Relaxed surfaces of ThAc3Pd12S16 (Fm-3)

Miller indices refer to the conventional cell with roughly a = 13.7 Å. A slab's termination, or an adsorbate's site, needn't be the most stable one. Unless it was free, the lattice is the bulk crystal's, which may come from another functional.

A (211) slab with O added as an adsorbate (9 Ac, 1 O, 36 Pd, 48 S and 3 Th atoms), relaxed in RPBE with the first 60 atoms held:
97
Lattice="9.7725 0 0 0 23.9376 0 0 0 24.3514" pbc="T T F"
S 7.576 6.893 6.826
S 2.49 0.847 6.92
S 2.237 12.974 6.872
S 7.463 18.968 6.914
Pd 8.743 5.06 7.748
Pd 1.107 11.101 7.756
Pd 8.677 17.157 7.822
Pd 1.157 23.028 7.825
S 0.088 2.946 7.915
S 0.042 8.961 7.892
Ac 5.069 5.963 8.035
S 9.737 20.976 7.977
S 4.92 2.84 8.148
Pd 7.447 8.903 8.143
S 4.969 8.952 8.075
Ac 4.762 12.015 8.052
S 0.008 15.041 8.108
S 4.844 15.017 8.127
Pd 2.46 2.885 8.196
Pd 2.376 14.944 8.245
Ac 5.033 18.036 8.245
Pd 7.364 20.988 8.206
S 4.889 21.091 8.196
Th 4.638 0.03 8.467
Pd 8.828 1.015 8.816
Pd 1.003 6.965 8.761
Pd 8.779 12.997 8.804
Pd 0.919 18.976 8.827
S 2.456 5.055 9.323
S 7.378 11.057 9.307
S 7.276 23.135 9.356
S 2.345 17.065 9.451
S 7.272 4.889 9.585
S 2.559 10.924 9.594
S 7.313 16.883 9.718
S 2.489 22.895 9.774
Pd 6.079 2.955 10.333
Pd 3.752 8.955 10.258
Pd 6.089 14.931 10.28
Pd 3.738 20.991 10.415
S 4.91 6.953 10.812
Pd 7.35 6.966 10.83
S 4.892 12.944 10.844
Pd 2.464 13.002 10.84
Ac 0 3.99 10.926
S 9.746 6.988 10.884
Ac 0.06 9.998 10.882
S 0.078 13.044 10.89
Th 0 15.958 10.926
S 0.026 0.991 10.968
Pd 2.423 1.013 11.022
S 4.863 1.026 11.039
Pd 7.308 18.915 11.012
S 9.694 18.873 10.961
S 4.88 18.973 11.007
Ac 9.713 21.919 10.969
Pd 6.034 10.926 11.436
Pd 3.693 5.024 11.518
Pd 3.684 16.986 11.571
Pd 6.02 22.962 11.593
S 7.232 8.972 12.133
S 2.457 15.035 12.124
S 2.517 3.073 12.261
S 7.217 20.99 12.26
S 2.483 8.844 12.391
S 7.425 14.868 12.39
S 7.349 2.865 12.501
S 2.397 20.849 12.536
Pd 1.012 6.974 12.99
Pd 8.842 12.956 13.015
Pd 0.993 18.918 13.045
Pd 8.779 0.973 13.083
S 4.959 5.009 13.613
Pd 7.428 5.039 13.587
S 4.865 10.932 13.573
Pd 2.402 10.987 13.557
Ac 4.744 13.892 13.619
Pd 7.389 16.986 13.601
S 4.925 16.919 13.721
Pd 2.341 22.99 13.712
Ac 4.723 2.019 13.839
S 9.752 16.891 13.753
Ac 5.009 19.907 13.806
S 4.816 22.951 13.768
S 0.009 5.015 13.899
S 0.036 10.967 13.854
Th 4.89 7.934 13.962
Pd 8.692 8.867 13.959
Pd 1.08 14.778 14.006
S 9.748 22.935 13.968
Pd 1.078 2.898 14.097
Pd 8.67 20.806 14.1
S 7.555 7.053 14.848
S 2.28 12.972 14.897
S 2.216 1.055 15.03
S 7.532 18.943 14.985
O 3.953 7.991 15.603

A (211) slab with O added as an adsorbate (9 Ac, 1 O, 36 Pd, 48 S and 3 Th atoms), relaxed in RPBE with the first 60 atoms held:
97
Lattice="9.7725 0 0 0 23.9376 0 0 0 24.3514" pbc="T T F"
S 7.576 6.893 6.826
S 2.49 0.847 6.92
S 2.237 12.974 6.872
S 7.463 18.968 6.914
Pd 8.743 5.06 7.748
Pd 1.107 11.101 7.756
Pd 8.677 17.157 7.822
Pd 1.157 23.028 7.825
S 0.088 2.946 7.915
S 0.042 8.961 7.892
Ac 5.069 5.963 8.035
S 9.737 20.976 7.977
S 4.92 2.84 8.148
Pd 7.447 8.903 8.143
S 4.969 8.952 8.075
Ac 4.762 12.015 8.052
S 0.008 15.041 8.108
S 4.844 15.017 8.127
Pd 2.46 2.885 8.196
Pd 2.376 14.944 8.245
Ac 5.033 18.036 8.245
Pd 7.364 20.988 8.206
S 4.889 21.091 8.196
Th 4.638 0.03 8.467
Pd 8.828 1.015 8.816
Pd 1.003 6.965 8.761
Pd 8.779 12.997 8.804
Pd 0.919 18.976 8.827
S 2.456 5.055 9.323
S 7.378 11.057 9.307
S 7.276 23.135 9.356
S 2.345 17.065 9.451
S 7.272 4.889 9.585
S 2.559 10.924 9.594
S 7.313 16.883 9.718
S 2.489 22.895 9.774
Pd 6.079 2.955 10.333
Pd 3.752 8.955 10.258
Pd 6.089 14.931 10.28
Pd 3.738 20.991 10.415
S 4.91 6.953 10.812
Pd 7.35 6.966 10.83
S 4.892 12.944 10.844
Pd 2.464 13.002 10.84
Ac 0 3.99 10.926
S 9.746 6.988 10.884
Ac 0.06 9.998 10.882
S 0.078 13.044 10.89
Th 0 15.958 10.926
S 0.026 0.991 10.968
Pd 2.423 1.013 11.022
S 4.863 1.026 11.039
Pd 7.308 18.915 11.012
S 9.694 18.873 10.961
S 4.88 18.973 11.007
Ac 9.713 21.919 10.969
Pd 6.034 10.926 11.436
Pd 3.693 5.024 11.518
Pd 3.684 16.986 11.571
Pd 6.02 22.962 11.593
S 7.165 8.945 12.143
S 2.46 15.033 12.135
S 2.526 3.07 12.271
S 2.454 8.975 12.252
S 7.217 20.988 12.263
S 7.413 14.871 12.39
S 7.373 2.874 12.508
S 2.396 20.848 12.54
Pd 1.25 6.997 12.94
Pd 8.822 12.969 13.011
Pd 0.993 18.915 13.046
Pd 8.794 0.983 13.086
Pd 7.465 5.072 13.546
S 5.055 4.933 13.586
S 4.831 10.857 13.616
Pd 2.379 11.006 13.568
Ac 4.739 13.852 13.616
Pd 7.388 16.979 13.605
Th 4.642 7.739 13.673
S 4.923 16.893 13.723
S 9.754 16.884 13.749
Pd 2.336 22.99 13.718
Ac 4.734 1.956 13.83
Ac 5.009 19.88 13.803
S 4.813 22.922 13.772
S 0.072 5.078 13.867
S 9.767 10.977 13.854
Pd 8.569 8.918 13.979
Pd 1.078 14.773 14.02
S 9.745 22.933 13.971
Pd 1.114 2.94 14.113
Pd 8.671 20.802 14.101
O 2.891 7.176 14.465
S 7.336 7.108 14.802
S 2.279 12.968 14.934
S 2.212 1.066 15.034
S 7.534 18.937 14.99

A (211) slab (9 Ac, 36 Pd, 48 S and 3 Th atoms), relaxed in RPBE with the first 60 atoms held:
96
Lattice="9.7725 0 0 0 23.9376 0 0 0 24.3514" pbc="T T F"
S 7.576 6.893 6.826
S 2.49 0.847 6.92
S 2.237 12.974 6.872
S 7.463 18.968 6.914
Pd 8.743 5.06 7.748
Pd 1.107 11.101 7.756
Pd 8.677 17.157 7.822
Pd 1.157 23.028 7.825
S 0.088 2.946 7.915
S 0.042 8.961 7.892
Ac 5.069 5.963 8.035
S 9.737 20.976 7.977
S 4.92 2.84 8.148
Pd 7.447 8.903 8.143
S 4.969 8.952 8.075
Ac 4.762 12.015 8.052
S 0.008 15.041 8.108
S 4.844 15.017 8.127
Pd 2.46 2.885 8.196
Pd 2.376 14.944 8.245
Ac 5.033 18.036 8.245
Pd 7.364 20.988 8.206
S 4.889 21.091 8.196
Th 4.638 0.03 8.467
Pd 8.828 1.015 8.816
Pd 1.003 6.965 8.761
Pd 8.779 12.997 8.804
Pd 0.919 18.976 8.827
S 2.456 5.055 9.323
S 7.378 11.057 9.307
S 7.276 23.135 9.356
S 2.345 17.065 9.451
S 7.272 4.889 9.585
S 2.559 10.924 9.594
S 7.313 16.883 9.718
S 2.489 22.895 9.774
Pd 6.079 2.955 10.333
Pd 3.752 8.955 10.258
Pd 6.089 14.931 10.28
Pd 3.738 20.991 10.415
S 4.91 6.953 10.812
Pd 7.35 6.966 10.83
S 4.892 12.944 10.844
Pd 2.464 13.002 10.84
Ac 0 3.99 10.926
S 9.746 6.988 10.884
Ac 0.06 9.998 10.882
S 0.078 13.044 10.89
Th 0 15.958 10.926
S 0.026 0.991 10.968
Pd 2.423 1.013 11.022
S 4.863 1.026 11.039
Pd 7.308 18.915 11.012
S 9.694 18.873 10.961
S 4.88 18.973 11.007
Ac 9.713 21.919 10.969
Pd 6.034 10.926 11.436
Pd 3.693 5.024 11.518
Pd 3.684 16.986 11.571
Pd 6.02 22.962 11.593
S 7.282 9.02 12.078
S 2.46 15.034 12.134
S 2.503 3.089 12.266
S 7.215 20.993 12.258
S 7.429 14.855 12.399
S 7.318 2.926 12.528
S 2.496 8.786 12.493
S 2.396 20.863 12.544
Pd 0.949 6.965 13.035
Pd 8.854 12.942 13.024
Pd 0.993 18.923 13.047
Pd 8.77 1.015 13.091
Th 5.128 7.95 13.386
Pd 2.407 10.932 13.649
Ac 4.743 13.883 13.605
Pd 7.397 16.975 13.607
S 4.855 5.141 13.703
Pd 7.316 5.098 13.653
S 4.883 10.827 13.658
S 4.928 16.901 13.724
S 9.765 16.88 13.745
Pd 2.327 23.016 13.711
Ac 4.708 2.017 13.816
Ac 5.011 19.902 13.798
S 4.806 22.966 13.776
S 9.688 5.034 13.935
S 0.035 10.942 13.875
Pd 8.616 8.891 14.022
Pd 1.098 14.765 14.03
S 9.731 22.958 13.96
Pd 1.031 2.92 14.102
Pd 8.665 20.818 14.098
S 7.283 7.138 14.928
S 2.311 12.953 14.936
S 2.2 1.09 15.029
S 7.535 18.944 14.982

A (211) slab with CO added as an adsorbate (9 Ac, 1 C, 1 O, 36 Pd, 48 S and 3 Th atoms), relaxed in RPBE with the first 60 atoms held:
98
Lattice="9.7725 0 0 0 23.9376 0 0 0 24.3514" pbc="T T F"
S 7.576 6.893 6.826
S 2.49 0.847 6.92
S 2.237 12.974 6.872
S 7.463 18.968 6.914
Pd 8.743 5.06 7.748
Pd 1.107 11.101 7.756
Pd 8.677 17.157 7.822
Pd 1.157 23.028 7.825
S 0.088 2.946 7.915
S 0.042 8.961 7.892
Ac 5.069 5.963 8.035
S 9.737 20.976 7.977
S 4.92 2.84 8.148
Pd 7.447 8.903 8.143
S 4.969 8.952 8.075
Ac 4.762 12.015 8.052
S 0.008 15.041 8.108
S 4.844 15.017 8.127
Pd 2.46 2.885 8.196
Pd 2.376 14.944 8.245
Ac 5.033 18.036 8.245
Pd 7.364 20.988 8.206
S 4.889 21.091 8.196
Th 4.638 0.03 8.467
Pd 8.828 1.015 8.816
Pd 1.003 6.965 8.761
Pd 8.779 12.997 8.804
Pd 0.919 18.976 8.827
S 2.456 5.055 9.323
S 7.378 11.057 9.307
S 7.276 23.135 9.356
S 2.345 17.065 9.451
S 7.272 4.889 9.585
S 2.559 10.924 9.594
S 7.313 16.883 9.718
S 2.489 22.895 9.774
Pd 6.079 2.955 10.333
Pd 3.752 8.955 10.258
Pd 6.089 14.931 10.28
Pd 3.738 20.991 10.415
S 4.91 6.953 10.812
Pd 7.35 6.966 10.83
S 4.892 12.944 10.844
Pd 2.464 13.002 10.84
Ac 0 3.99 10.926
S 9.746 6.988 10.884
Ac 0.06 9.998 10.882
S 0.078 13.044 10.89
Th 0 15.958 10.926
S 0.026 0.991 10.968
Pd 2.423 1.013 11.022
S 4.863 1.026 11.039
Pd 7.308 18.915 11.012
S 9.694 18.873 10.961
S 4.88 18.973 11.007
Ac 9.713 21.919 10.969
Pd 6.034 10.926 11.436
Pd 3.693 5.024 11.518
Pd 3.684 16.986 11.571
Pd 6.02 22.962 11.593
S 7.284 9.024 12.075
S 2.458 15.034 12.134
S 2.523 3.104 12.308
S 7.216 20.985 12.268
S 7.426 14.845 12.393
S 7.28 2.98 12.491
S 2.493 8.792 12.486
S 2.394 20.846 12.536
Pd 0.95 6.969 13.026
Pd 8.848 12.935 13.021
Pd 0.99 18.905 13.047
Pd 8.73 1.066 13.229
Th 5.128 7.968 13.384
Pd 7.282 5.129 13.632
Pd 2.407 10.934 13.644
Ac 4.741 13.884 13.607
Pd 7.385 16.957 13.61
S 4.829 5.157 13.694
S 4.882 10.835 13.657
S 4.92 16.898 13.723
S 9.757 16.867 13.745
Pd 2.344 22.976 13.73
Ac 4.725 2.011 13.839
Ac 5.005 19.9 13.805
S 4.811 22.956 13.774
S 9.652 5.05 13.91
S 0.035 10.944 13.88
S 9.737 22.878 13.924
Pd 8.608 8.901 14.025
Pd 1.094 14.757 14.027
Pd 8.654 20.759 14.114
Pd 0.934 2.837 14.179
S 7.27 7.151 14.933
S 2.309 12.951 14.937
C 9.074 2.027 15.034
S 7.512 18.905 14.998
S 2.287 1.017 15.088
O 8.414 2.015 16.008

A (211) slab with CO added as an adsorbate (9 Ac, 1 C, 1 O, 36 Pd, 48 S and 3 Th atoms), relaxed in RPBE with the first 60 atoms held:
98
Lattice="9.7725 0 0 0 23.9376 0 0 0 24.3514" pbc="T T F"
S 7.576 6.893 6.826
S 2.49 0.847 6.92
S 2.237 12.974 6.872
S 7.463 18.968 6.914
Pd 8.743 5.06 7.748
Pd 1.107 11.101 7.756
Pd 8.677 17.157 7.822
Pd 1.157 23.028 7.825
S 0.088 2.946 7.915
S 0.042 8.961 7.892
Ac 5.069 5.963 8.035
S 9.737 20.976 7.977
S 4.92 2.84 8.148
Pd 7.447 8.903 8.143
S 4.969 8.952 8.075
Ac 4.762 12.015 8.052
S 0.008 15.041 8.108
S 4.844 15.017 8.127
Pd 2.46 2.885 8.196
Pd 2.376 14.944 8.245
Ac 5.033 18.036 8.245
Pd 7.364 20.988 8.206
S 4.889 21.091 8.196
Th 4.638 0.03 8.467
Pd 8.828 1.015 8.816
Pd 1.003 6.965 8.761
Pd 8.779 12.997 8.804
Pd 0.919 18.976 8.827
S 2.456 5.055 9.323
S 7.378 11.057 9.307
S 7.276 23.135 9.356
S 2.345 17.065 9.451
S 7.272 4.889 9.585
S 2.559 10.924 9.594
S 7.313 16.883 9.718
S 2.489 22.895 9.774
Pd 6.079 2.955 10.333
Pd 3.752 8.955 10.258
Pd 6.089 14.931 10.28
Pd 3.738 20.991 10.415
S 4.91 6.953 10.812
Pd 7.35 6.966 10.83
S 4.892 12.944 10.844
Pd 2.464 13.002 10.84
Ac 0 3.99 10.926
S 9.746 6.988 10.884
Ac 0.06 9.998 10.882
S 0.078 13.044 10.89
Th 0 15.958 10.926
S 0.026 0.991 10.968
Pd 2.423 1.013 11.022
S 4.863 1.026 11.039
Pd 7.308 18.915 11.012
S 9.694 18.873 10.961
S 4.88 18.973 11.007
Ac 9.713 21.919 10.969
Pd 6.034 10.926 11.436
Pd 3.693 5.024 11.518
Pd 3.684 16.986 11.571
Pd 6.02 22.962 11.593
S 2.462 15.039 12.133
S 7.307 9.002 12.174
S 2.499 3.085 12.268
S 7.216 20.991 12.259
S 7.409 14.895 12.385
S 7.317 2.924 12.524
S 2.481 8.777 12.485
S 2.393 20.859 12.542
Pd 1.024 6.884 12.992
Pd 8.816 13.004 13.007
Pd 0.992 18.92 13.048
Pd 8.771 1.015 13.093
Th 5.075 7.936 13.369
S 4.875 10.828 13.644
Pd 2.41 10.933 13.646
Ac 4.743 13.894 13.604
Pd 7.385 16.994 13.613
S 4.835 5.125 13.702
Pd 7.291 5.075 13.662
S 4.917 16.908 13.732
S 9.757 16.881 13.747
Pd 2.326 23.009 13.712
Ac 4.703 2.007 13.815
S 0.021 10.999 13.793
Ac 5.008 19.903 13.799
S 4.804 22.963 13.774
S 9.683 5.011 13.933
Pd 1.092 14.768 14.027
S 9.729 22.956 13.961
Pd 1.029 2.9 14.108
Pd 8.66 20.822 14.102
Pd 8.579 8.873 14.25
S 2.314 12.954 14.931
S 2.202 1.077 15.033
S 7.116 7.052 15.012
S 7.529 18.956 14.997
C 9.576 8.713 15.88
O 0.364 8.596 16.876
